Relaxed structures: amorphous SiO2/HfO2 with an oxide layer of 75% Y and 25% V

Each slab has the added oxide between SiO2 below and HfO2 above. Learned potentials melted, quenched and relaxed it. DFT then relaxed only its middle, for up to 12 steps.

A slab (Hf24O110Si24V2Y6), relaxed in r2SCAN:
166
Lattice="10.5 0 0 0 10.5 0 0 0 29" pbc="T T F"
O 6.88 1.986 5.176
O 9.453 3.037 5.165
O 0.9 5.006 5.269
O 8.8 5.603 5.39
O 7.811 8.13 5.411
O 8.746 0.333 5.549
O 3.539 5.602 5.567
O 6.226 5.941 5.669
O 4.389 0.881 5.828
Si 8.409 1.913 5.752
Si 9.922 4.499 5.785
O 1.839 7.519 5.779
O 4.967 3.49 5.874
Si 2.026 5.938 6.033
Si 7.684 6.596 6.012
Si 5.539 1.998 6.098
O 10.185 8.838 6.098
O 2.057 10.131 6.08
Si 4.941 5.082 6.185
Si 8.664 9.329 6.159
Si 1.22 8.806 6.522
Si 3.386 0.126 6.869
O 8.416 2.32 7.323
O 10.035 4.465 7.414
O 5.978 1.661 7.644
O 1.813 5.718 7.634
O 7.998 6.759 7.627
O 3.985 9.291 7.555
O 8.048 9.364 7.679
O 4.933 5.23 7.789
O 3.024 1.074 8.113
O 1.264 8.725 8.144
O 1.68 3.224 8.211
Si 0.859 4.606 8.328
O 5.887 7.891 8.338
Si 7.259 2.281 8.438
Si 7.469 8.053 8.479
Si 4.512 8.521 8.856
O 6.733 3.724 8.97
Si 2.735 2.35 9.058
Si 5.242 4.339 9.098
O 4.103 3.207 9.321
O 3.653 7.27 9.412
O 7.891 1.522 9.71
Si 0.952 8.641 9.697
O 0.581 4.742 9.936
O 7.67 8.178 10.054
O 4.758 9.538 10.096
O 1.119 7.133 10.16
O 9.985 9.02 10.181
O 5.277 5.359 10.374
O 2.06 1.994 10.478
O 1.984 9.603 10.468
Si 4.135 6.447 10.728
Si 1.295 5.781 10.944
Si 8.674 8.876 11.126
Si 8.502 1.48 11.227
O 10.009 2.139 11.325
O 2.873 5.566 11.265
O 8.536 10.405 11.63
Si 4.804 9.2 11.685
Si 1.083 2.063 11.796
O 4.639 7.536 11.82
Si 2.014 9.799 12.077
O 7.526 2.296 12.211
O 0.598 5.914 12.412
O 8.501 7.889 12.409
O 6.11 9.711 12.373
O 1.218 0.602 12.537
O 3.564 9.892 12.495
O 1.382 8.468 12.729
O 1.618 3.186 12.811
Y 8.68 5.814 13.411
Si 1.147 7.09 13.509
O 4.654 2.263 13.888
Hf 6.627 2.364 14.009
Y 7.063 8.916 14.046
O 7.901 0.59 14.339
Y 3.102 3.657 14.326
O 7.153 4.229 14.327
O 10.288 7.16 14.314
O 2.413 6.67 14.403
O 7.633 6.871 14.939
O 5.093 8.857 15.028
O 9.726 4.903 15.194
O 10.137 9.783 15.347
O 9.861 2.124 15.396
O 4.54 5.504 15.449
V 8.993 0.42 15.67
Hf 3.872 7.428 15.733
Y 4.23 0.566 15.761
O 2.606 2.182 15.859
O 6.206 1.785 15.955
Y 9.406 7.719 16.104
V 9.689 3.613 16.226
Y 6.535 5.306 16.248
O 2.81 9.211 16.233
O 7.839 9.299 16.222
O 8.216 3.669 17.063
O 8.647 0.921 17.319
O 0.591 3.871 17.292
O 5.479 7.4 17.464
O 2.927 6.914 17.595
O 0.637 0.242 17.688
Hf 1.714 2.022 17.734
O 0.45 7.526 17.669
O 5.766 3.823 17.79
O 5.923 0.11 17.859
Hf 6.897 2.085 17.93
Hf 1.802 9.111 17.944
O 3.269 0.764 18.019
O 8.248 7.047 17.953
Hf 6.982 8.764 17.982
O 2.843 3.602 18.408
Hf 1.759 5.404 18.358
O 8.537 9.262 19.195
Hf 9.648 0.592 19.29
Hf 4.402 7.202 19.284
O 3.285 8.981 19.31
Hf 4.587 0.116 19.367
Hf 4.587 3.997 19.374
Hf 9.721 7.518 19.359
O 8.133 1.826 19.49
O 0.702 1.905 19.635
O 5.401 2.05 19.663
O 3.185 5.622 19.733
O 0.413 5.804 19.702
O 5.718 5.662 19.786
O 5.785 8.893 19.758
O 0.532 9.053 19.77
O 4.572 0.323 21.438
O 9.821 0.321 21.434
O 4.57 3.821 21.439
O 9.82 3.816 21.43
O 4.57 7.321 21.437
O 9.818 7.32 21.43
O 1.851 0.32 21.629
O 7.101 0.326 21.632
O 1.85 3.822 21.625
O 7.099 3.823 21.632
O 1.85 7.321 21.63
O 7.1 7.324 21.637
Hf 0.736 2.07 21.911
Hf 5.985 2.074 21.921
Hf 0.738 5.569 21.912
Hf 5.988 5.573 21.922
Hf 0.738 9.071 21.914
Hf 5.988 9.075 21.92
Hf 3.323 0.321 23.021
Hf 8.575 0.323 23.021
Hf 3.321 3.821 23.021
Hf 8.575 3.821 23.019
Hf 3.324 7.32 23.022
Hf 8.578 7.321 23.022
O 2.178 2.073 23.437
O 4.621 2.071 23.398
O 7.43 2.074 23.446
O 9.873 2.072 23.39
O 2.179 5.571 23.443
O 4.622 5.572 23.397
O 7.432 5.572 23.448
O 9.873 5.569 23.387
O 2.179 9.072 23.444
O 4.621 9.07 23.394
O 7.431 9.077 23.448
O 9.873 9.066 23.39

A slab (Hf24O110Si24V2Y6), relaxed in r2SCAN:
166
Lattice="10.5 0 0 0 10.5 0 0 0 30" pbc="T T F"
O 8.882 0.385 5.327
O 0.942 1.291 5.421
O 6.196 0.616 5.64
O 3.593 0.827 5.554
O 0.524 9.231 5.55
O 0.556 6.672 5.782
Si 10.387 0.167 5.907
O 7.774 2.646 6.12
O 2.601 3.229 6.063
Si 7.65 1.052 6.173
Si 2.325 1.642 6.163
O 9.667 4.363 6.279
O 2.803 8.039 6.286
Si 1.197 8.036 6.403
Si 4.857 0.524 6.538
O 7.023 5.058 6.543
O 5.389 7.23 6.469
Si 0.125 5.529 6.848
Si 8.195 3.984 6.899
O 4.294 5.002 6.874
Si 5.708 5.776 7.131
Si 4.173 8.086 7.147
O 4.696 9.592 7.239
Si 2.924 4.26 7.278
O 10.269 0.291 7.518
O 1.544 5.079 7.508
O 7.701 0.554 7.725
O 2.305 1.253 7.767
O 4.858 1.587 7.796
O 9.619 6.216 7.942
O 0.794 8.129 8
O 8.791 8.791 8.422
Si 8.999 10.402 8.428
O 8.339 3.732 8.496
O 3.883 7.493 8.641
Si 3.509 1.893 8.673
O 3.242 3.494 8.683
O 5.988 5.991 8.719
Si 9.894 7.629 8.678
Si 4.851 6.691 9.681
O 9.195 0.35 9.965
O 3.372 1.228 10.131
Si 8.293 3.906 10.079
O 10.445 7.522 10.205
O 3.811 5.708 10.439
O 1.915 9.513 10.581
O 9.431 2.864 10.705
O 6.839 3.402 10.662
O 8.702 5.276 10.751
O 5.568 7.615 10.781
Si 2.249 0.539 11.071
O 0.853 1.31 11.18
Si 9.716 1.317 11.171
Si 0.98 8.324 11.152
O 1.461 4.702 11.361
Si 2.648 5.695 11.551
O 2.046 7.261 11.85
Si 6.083 8.332 12.122
O 5.982 9.906 12.081
Si 6.638 3.731 12.236
O 10.443 8.99 12.229
Y 10.046 4.572 12.342
O 2.953 0.558 12.548
O 7.618 7.868 12.483
O 9.103 1.067 12.625
O 5.712 5.005 12.601
O 5.508 2.678 12.882
O 3.358 5.519 13.043
O 7.996 3.653 13.072
V 9.244 8.056 13.135
O 10.017 6.601 13.283
O 5.111 7.867 13.442
V 4.447 4.082 13.643
Y 5.468 0.632 13.715
O 3.117 3.082 13.718
Si 2.451 0.31 14.089
O 1.898 9.288 14.128
Y 2.736 7.295 14.206
O 10.476 3.532 14.306
Y 8.848 2.189 14.492
O 9.225 8.721 14.658
O 1.192 1.081 14.806
O 3.753 0.537 14.985
Si 5.65 7.948 15.015
O 6.333 9.411 15.203
O 6.72 1.569 15.345
O 4.963 4.106 15.283
O 6.606 6.706 15.323
O 1.811 5.475 15.382
Y 1.656 3.219 15.486
O 4.204 7.934 15.786
Y 0.364 9.76 15.789
O 7.924 4.03 16.032
O 9.807 6.329 16.084
O 9.057 0.444 16.196
O 1.566 7.824 16.168
Si 0.878 6.336 16.374
Hf 6.242 3.138 16.587
Hf 7.93 6.015 16.614
Hf 7.373 10.229 16.766
O 7.497 8.112 17.428
Hf 3.171 8.428 17.589
O 1.155 2.926 17.664
O 1.475 9.761 17.78
O 6.667 1.393 17.86
O 1.204 6.082 17.921
O 4.35 9.998 17.867
O 6.601 4.84 17.968
O 4.625 3.12 18.054
O 4.133 6.694 18.085
O 8.827 6.219 18.612
O 8.268 9.982 18.805
Hf 4.624 1.178 18.854
O 9.027 2.943 18.924
Hf 4.754 5.219 19.006
Hf 8.171 8.003 19.336
Hf 0.632 2.888 19.464
Hf 7.988 1.304 19.585
Hf 8.107 4.602 19.619
O 2.681 1.036 19.73
O 2.431 8.172 19.698
Hf 0.999 9.899 19.685
O 2.617 4.795 19.779
Hf 0.89 6.34 19.786
O 10.226 8.172 19.803
O 10.305 1.008 19.883
O 6.523 6.314 19.981
O 6.014 0.369 20.083
O 6.712 3.055 20.076
O 10.294 4.708 20.171
O 4.224 6.336 21.047
O 4.227 2.883 21.076
O 4.124 9.87 21.316
O 7.6 8.297 21.45
O 7.746 1.143 21.609
O 7.699 4.765 21.621
O 1.722 2.896 21.672
Hf 3.175 4.577 21.72
O 1.738 6.435 21.723
Hf 3.227 8.128 21.699
O 1.682 9.887 21.693
Hf 3.222 1.158 21.762
Hf 6.113 2.924 21.992
Hf 6.113 6.428 21.991
Hf 6.113 9.925 21.995
O 5.223 1.175 22.617
O 9.698 2.915 22.648
O 5.225 4.675 22.61
O 5.222 8.175 22.618
O 9.697 6.421 22.651
O 9.697 9.919 22.66
Hf 8.635 1.173 23.364
Hf 8.637 4.673 23.351
Hf 8.635 8.173 23.36
O 2.275 1.171 23.537
O 2.277 4.675 23.536
O 2.279 8.173 23.548
Hf 0.949 2.92 23.584
Hf 0.95 6.422 23.586
Hf 0.95 9.919 23.59
O 7.421 2.923 23.711
O 7.419 6.417 23.707
O 7.418 9.919 23.717
O 10.41 1.173 24.433
O 10.41 4.668 24.424
O 10.409 8.168 24.431

A slab (Hf24O110Si24V2Y6), relaxed in r2SCAN:
166
Lattice="10.5 0 0 0 10.5 0 0 0 29" pbc="T T F"
O 8.595 2.858 5.082
O 10.207 0.818 5.346
O 0.786 3.398 5.258
O 5.875 2.416 5.403
O 2.65 5.409 5.42
O 3.262 2.797 5.556
O 3.583 8.041 5.63
O 1.741 9.798 5.622
Si 10.053 2.413 5.684
O 4.184 0.282 5.842
Si 7.246 3.088 5.983
Si 2.167 3.931 5.961
O 9.866 8.601 6.04
Si 4.482 1.883 6.087
O 5.073 6.066 6.194
Si 3.532 6.531 6.234
O 7.477 7.368 6.231
Si 3.209 9.513 6.217
Si 0.245 10.005 6.156
O 7.181 4.684 6.265
Si 6.567 6.095 6.768
Si 8.673 8.107 7.064
O 10.048 2.59 7.294
O 7.49 2.323 7.392
O 2.063 4.099 7.595
O 4.572 2.184 7.676
O 0.291 10.341 7.746
O 2.935 6.519 7.754
O 3.147 9.309 7.82
O 8.343 9.506 7.859
Si 8.811 2.454 8.314
O 8.938 7.068 8.333
O 6.499 6.269 8.389
Si 2.335 5.307 8.666
Si 9.527 10.202 8.756
O 8.848 3.829 9.14
O 8.996 1.169 9.223
Si 4.34 2.935 9.185
O 3.745 4.475 9.237
Si 3.443 9.473 9.337
Si 7.669 6.826 9.377
O 5.048 9.86 9.449
O 2.303 0.038 9.755
O 1.292 5.711 9.782
O 5.814 2.735 9.887
O 9.868 9.457 10.102
O 7.231 8.259 10.166
O 3.391 2.206 10.315
O 3.317 8.29 10.46
Si 6.194 9.516 10.54
O 7.942 5.748 10.556
Si 8.68 4.271 10.674
O 6.971 0.413 10.882
Si 2.618 0.988 11.008
Si 6.581 2.067 11.159
Si 0.637 5.79 11.295
O 7.881 3.053 11.395
O 10.112 4.511 11.402
O 10.336 7.113 11.611
O 1.314 1.441 11.841
Y 9.205 8.822 11.934
Si 3.821 8.877 11.906
O 5.462 8.919 11.898
O 3.479 10.477 11.996
O 1.88 5.665 12.367
O 5.807 2.009 12.547
O 3.199 7.978 13.062
Si 0.74 0.89 13.264
O 10.321 10.07 13.278
Si 2.388 6.651 13.564
O 7.713 9.723 13.908
O 10.311 1.98 14.025
O 7.397 7.088 13.966
O 2.039 0.453 14.192
O 0.959 7.256 14.217
Y 6.2 0.926 14.283
O 6.205 4.472 14.597
O 3.26 5.902 14.648
O 8.968 4.824 14.659
V 7.477 5.523 14.885
Si 7.602 8.429 14.873
O 2.396 3.173 15.048
Y 0.271 3.692 15.373
Y 4.202 4.204 15.517
O 9.161 8.306 15.518
Y 9.433 0.4 15.634
O 7.695 1.631 15.612
O 4.664 1.816 15.642
Hf 2.684 1.338 15.747
V 0.281 7.485 15.789
O 6.534 8.784 16.007
O 1.171 8.849 16.212
O 0.765 5.819 16.253
O 0.709 1.769 16.381
O 7.345 6.104 16.482
Y 6.613 1.935 17.632
O 7.882 0.032 17.689
O 2.531 0.417 17.729
O 5.031 4.041 17.674
O 5.204 0.149 17.891
O 2.406 3.747 17.873
O 7.657 3.82 17.916
O 10.372 7.419 17.898
O 10.397 3.776 17.956
Hf 6.402 9.092 18.041
O 10.465 0.179 18.093
O 5.402 7.237 18.068
O 2.439 7.269 18.061
Hf 6.453 5.418 18.227
Hf 1.313 5.511 18.301
Hf 1.322 9.057 18.321
Hf 1.149 2.05 18.389
Hf 8.999 0.173 19.447
Hf 8.994 3.707 19.43
O 7.944 8.758 19.407
Hf 3.951 0.352 19.465
O 7.998 1.909 19.494
Hf 3.882 3.729 19.452
O 8.007 5.685 19.518
Hf 3.917 7.292 19.49
Hf 9.254 7.259 19.57
O 2.689 2.013 19.737
O 2.796 5.482 19.72
O 2.784 9.131 19.684
O 5.213 2.078 19.831
O 5.284 5.426 19.945
O 0.056 5.551 19.919
O 5.272 9.056 19.922
O 10.428 2.045 19.97
O 0.032 8.966 19.982
O 4.104 0.267 21.604
O 9.354 0.273 21.598
O 4.1 3.77 21.602
O 9.349 3.772 21.599
O 4.103 7.27 21.605
O 9.352 7.264 21.602
O 1.38 0.265 21.8
O 6.632 0.267 21.791
O 1.378 3.767 21.805
O 6.627 3.767 21.792
O 1.38 7.26 21.803
O 6.629 7.267 21.793
Hf 0.265 2.016 22.086
Hf 5.514 2.016 22.083
Hf 0.263 5.514 22.092
Hf 5.513 5.517 22.082
Hf 0.267 9.014 22.085
Hf 5.513 9.017 22.086
Hf 2.851 0.264 23.19
Hf 8.101 0.267 23.181
Hf 2.852 3.764 23.191
Hf 8.098 3.766 23.183
Hf 2.851 7.263 23.192
Hf 8.098 7.265 23.184
O 1.702 2.015 23.616
O 4.144 2.016 23.556
O 6.951 2.016 23.609
O 9.392 2.019 23.555
O 1.704 5.514 23.622
O 4.147 5.517 23.558
O 6.951 5.517 23.608
O 9.393 5.515 23.563
O 1.702 9.013 23.615
O 4.144 9.019 23.561
O 6.952 9.017 23.61
O 9.393 9.019 23.552

A slab (Hf24O110Si24V2Y6), relaxed in r2SCAN:
166
Lattice="10.5 0 0 0 10.5 0 0 0 29" pbc="T T F"
O 2.804 2.815 5.138
O 8.186 3.61 5.119
O 4.209 0.537 5.348
O 5.684 2.677 5.285
O 9.304 6.249 5.375
O 7.726 0.898 5.503
O 0.268 4.088 5.459
O 0.856 7.983 5.56
Si 4.201 2.12 5.711
Si 7.235 2.443 5.793
Si 9.264 4.665 5.792
O 8.827 8.846 5.802
O 6.186 9.282 5.781
O 3.549 8.567 5.868
Si 1.425 3.113 6.029
Si 9.853 7.605 6.112
Si 4.667 9.713 6.169
Si 7.643 9.903 6.194
O 0.707 1.694 6.423
Si 2.077 8.446 6.544
O 1.689 9.894 7.148
O 4.124 2.274 7.316
O 8.797 4.752 7.347
O 7.365 2.613 7.416
O 1.978 3.761 7.415
Si 0.971 0.713 7.706
O 10.065 7.369 7.738
O 2.145 7.383 7.777
O 4.688 10.034 7.758
O 7.71 10.076 7.805
Si 2.926 2.761 8.283
Si 7.881 3.848 8.333
O 10.11 0.345 8.469
O 1.993 1.491 8.713
Si 0.854 7.152 8.741
O 6.701 4.781 9.014
Si 4.684 9.93 9.359
Si 7.575 10.043 9.379
O 8.852 3.36 9.527
O 3.595 3.307 9.629
O 0.905 5.838 9.661
O 0.762 8.504 9.664
O 6.161 9.404 9.771
Si 10.311 9.806 9.819
O 4.416 0.852 10.037
O 7.594 1.016 10.02
O 3.663 8.843 10.025
O 8.809 9.254 10.051
Si 6.473 5.383 10.524
O 6.58 7.021 10.607
Si 4.31 2.324 10.734
O 5.902 2.786 10.863
O 0.448 0.146 11.05
Si 8.906 3.769 11.089
O 4.976 5.145 11.145
Si 0.873 5.431 11.248
Si 7.072 1.783 11.317
O 7.825 4.945 11.345
O 10.433 4.088 11.48
Si 3.627 8.573 11.626
O 2.329 4.795 11.706
O 8.366 2.518 11.984
O 3.334 7.047 12.031
Si 6.405 7.76 12.03
O 3.577 2.306 12.123
Si 3.779 5.481 12.194
O 0.371 6.553 12.205
O 5.143 8.802 12.198
O 6.368 0.825 12.414
O 2.703 9.672 12.373
Si 1.106 10.292 12.51
O 7.577 8.714 12.613
O 6.184 6.576 13.117
O 0.334 9.164 13.288
O 1.457 1.125 13.362
Y 2.112 3.26 13.511
V 6.834 10.091 13.531
O 3.923 4.837 13.665
O 8.188 0.161 14.246
Y 10.441 7.222 14.175
O 6.824 4.246 14.255
Y 3.4 0.356 14.489
O 8.599 5.993 14.716
V 6.923 6.239 14.696
O 5.633 10.12 14.705
O 3.641 2.458 14.897
O 0.341 4.492 14.917
Y 8.786 3.584 15.242
Hf 5.163 3.741 15.262
O 6.867 7.808 15.358
O 9.792 1.678 15.648
O 3.493 8.996 15.669
O 1.491 6.907 15.8
O 10.262 8.875 15.811
O 5.816 5.601 16.022
O 1.822 0.418 16.118
O 6.482 2.431 16.117
Hf 9.058 10.335 16.092
Hf 1.725 8.838 16.502
Y 5.522 8.891 16.835
Hf 0.718 5.33 16.86
Hf 0.821 1.824 17.107
O 1.774 3.576 17.131
O 9.619 3.721 17.39
O 4.557 3.78 17.413
O 9.768 6.597 17.429
O 7.654 9.947 17.496
O 4.757 0.376 17.649
O 4.33 7.181 17.649
O 10.113 0.288 17.786
Hf 5.794 2.156 17.983
Hf 5.641 5.625 18.07
O 6.97 7.073 18.42
O 2.172 8.953 18.445
O 6.88 4.115 18.56
O 1.881 5.793 18.581
O 1.988 1.533 18.785
Y 2.909 3.683 19.028
Hf 8.826 7.069 19.049
O 7.395 1.719 19.052
Hf 3.41 0.175 19.187
Hf 8.719 0.186 19.199
Hf 8.67 3.521 19.188
Hf 3.141 7.24 19.223
O 9.792 1.904 19.744
O 4.471 1.951 19.668
O 4.383 5.482 19.677
O 9.5 8.85 19.694
O 9.496 5.306 19.756
O 4.385 8.92 19.753
O 3.209 3.636 21.349
O 3.214 7.142 21.348
O 3.212 0.148 21.353
O 8.463 0.141 21.353
O 8.46 3.644 21.352
O 8.462 7.141 21.354
O 5.742 0.142 21.544
O 0.487 3.642 21.549
O 5.738 3.639 21.546
O 0.49 7.14 21.542
O 5.74 7.142 21.55
O 0.489 0.141 21.551
Hf 4.623 1.89 21.837
Hf 9.875 1.891 21.837
Hf 4.627 5.39 21.832
Hf 9.874 5.391 21.837
Hf 4.628 8.892 21.834
Hf 9.876 8.89 21.837
Hf 1.962 0.141 22.938
Hf 7.211 0.141 22.936
Hf 1.961 3.64 22.936
Hf 7.208 3.64 22.937
Hf 1.962 7.139 22.932
Hf 7.212 7.14 22.94
O 3.254 1.892 23.312
O 8.503 1.893 23.308
O 3.256 5.39 23.302
O 8.505 5.392 23.312
O 3.256 8.892 23.304
O 8.506 8.891 23.31
O 0.813 1.891 23.364
O 6.062 1.89 23.363
O 0.815 5.393 23.362
O 6.064 5.391 23.361
O 0.815 8.888 23.363
O 6.064 8.894 23.364

A slab (Hf24O110Si24V2Y6), relaxed in r2SCAN:
166
Lattice="10.5 0 0 0 10.5 0 0 0 29" pbc="T T F"
O 7.322 1.73 5.058
O 6.641 9.567 5.138
O 9.236 10.458 5.167
O 7.495 7.1 5.324
O 0.609 8.67 5.283
O 7.77 4.581 5.376
O 1.306 0.767 5.527
Si 7.697 0.242 5.611
O 10.034 6.24 5.59
O 4.83 7.526 5.726
O 2.22 6.694 5.784
Si 0.179 10.134 5.822
Si 6.352 8.117 5.87
O 3.028 2.708 5.997
Si 7.357 3.101 5.965
Si 8.454 5.959 5.966
O 4.219 4.967 6.086
Si 0.727 7.261 6.084
Si 3.73 6.478 6.351
O 5.844 3.1 6.582
Si 1.938 1.7 6.699
Si 4.263 3.494 6.753
O 8.655 2.882 6.893
O 7.672 0.173 7.245
O 0.671 2.4 7.5
O 6.643 8.289 7.453
O 0.143 10.117 7.452
O 8.443 6.073 7.6
O 0.541 7.594 7.684
O 2.887 0.908 7.785
O 3.634 6.554 7.948
Si 9.725 2.888 8.081
O 3.903 3.24 8.345
Si 7.491 9.409 8.254
Si 0.024 8.908 8.533
O 10.012 4.357 8.716
O 8.916 8.812 8.754
Si 3.688 1.739 8.915
O 5.176 1.152 9.03
Si 9.065 5.63 9.05
O 9.246 1.911 9.271
Si 4.047 6.738 9.498
O 6.76 9.789 9.645
O 5.646 6.919 9.686
O 0.916 9.216 9.807
O 10.061 6.548 9.95
O 7.746 5.365 9.999
O 3.318 8.087 10.005
Si 5.995 0.544 10.259
O 2.947 1.585 10.352
O 3.65 5.479 10.483
O 7.101 1.617 10.825
Si 8.76 1.742 10.78
Si 6.745 6.415 10.762
Si 2.021 8.605 10.819
O 9.358 0.369 11.37
Si 0.26 6.224 11.423
O 7.589 7.647 11.366
O 4.966 0.276 11.486
O 0.897 4.773 11.53
Si 3.385 0.687 11.66
O 1.376 7.403 11.654
O 4.966 3.262 11.807
O 2.51 9.832 11.754
O 9.02 2.893 11.871
V 4.364 4.8 11.976
O 5.917 5.685 11.997
O 9.602 6.465 12.536
Y 0.691 3.116 12.806
Si 8.464 7.595 12.763
O 3.028 1.601 12.938
Si 9.243 0.091 12.986
Y 6.883 2.68 12.957
O 9.234 8.994 13.093
O 3.457 4.806 13.385
O 7.899 0.776 13.617
O 0.017 0.877 13.659
O 7.459 7.24 13.924
O 5.278 1.436 14.433
O 0.104 4.432 14.405
O 7.859 3.745 14.494
V 3.574 1.615 14.765
O 1.78 2.547 14.8
Si 9.231 4.2 15.238
O 2.779 0.31 15.533
Hf 0.598 1.069 15.624
Y 2.462 4.604 15.639
Y 7.278 0.735 15.824
Y 7.01 7.315 15.912
O 9.615 2.671 16.024
O 3.875 2.823 16.017
O 8.971 5.632 16.036
O 6.349 9.403 16.028
O 9.739 10.094 16.046
O 3.787 6.19 16.179
Y 4.638 9.59 17.544
O 5.843 1.182 17.623
O 8.343 7.85 17.62
O 0.623 1.175 17.7
O 8.439 0.868 17.831
O 2.981 4.296 17.806
O 0.371 4.392 17.773
O 5.739 7.506 17.773
O 0.318 7.72 17.835
O 8.306 4.238 17.961
O 5.51 4.374 17.966
Hf 9.497 6.013 18.032
Hf 9.604 9.469 17.972
Hf 4.217 6.109 18.104
Hf 4.301 2.634 18.171
Hf 9.503 2.652 18.205
O 3.319 0.699 18.297
O 3.183 8.149 18.307
Hf 6.983 0.839 19.366
Hf 1.726 1.026 19.398
Hf 6.9 4.348 19.414
Hf 1.657 4.372 19.378
Hf 1.605 7.718 19.374
Hf 6.947 7.835 19.385
O 8.09 6.134 19.52
O 8.2 9.547 19.51
O 2.781 6.04 19.605
O 0.615 9.656 19.64
O 8.083 2.542 19.712
O 2.85 2.706 19.683
O 5.625 9.613 19.676
O 5.554 2.545 19.84
O 0.307 2.613 19.829
O 0.264 6.05 19.826
O 5.576 6.124 19.898
O 1.471 0.847 21.511
O 6.721 0.847 21.5
O 1.47 4.345 21.507
O 6.718 4.35 21.5
O 6.72 7.846 21.498
O 1.472 7.851 21.506
O 9.446 0.848 21.7
O 4.193 0.851 21.693
O 4.189 4.348 21.692
O 9.444 4.349 21.7
O 4.194 7.848 21.7
O 9.442 7.851 21.695
Hf 0.061 2.599 21.992
Hf 5.309 2.6 21.979
Hf 0.057 6.101 21.985
Hf 5.306 6.098 21.982
Hf 0.061 9.598 21.991
Hf 5.309 9.6 21.98
Hf 2.728 0.847 23.091
Hf 7.973 0.847 23.086
Hf 2.723 4.346 23.09
Hf 7.97 4.348 23.086
Hf 2.723 7.848 23.09
Hf 7.97 7.848 23.085
O 1.429 2.599 23.468
O 3.873 2.598 23.509
O 6.677 2.601 23.453
O 9.118 2.598 23.513
O 1.425 6.102 23.458
O 3.867 6.094 23.51
O 6.673 6.099 23.457
O 9.115 6.101 23.509
O 1.431 9.597 23.465
O 3.873 9.601 23.509
O 6.677 9.599 23.454
O 9.119 9.596 23.513
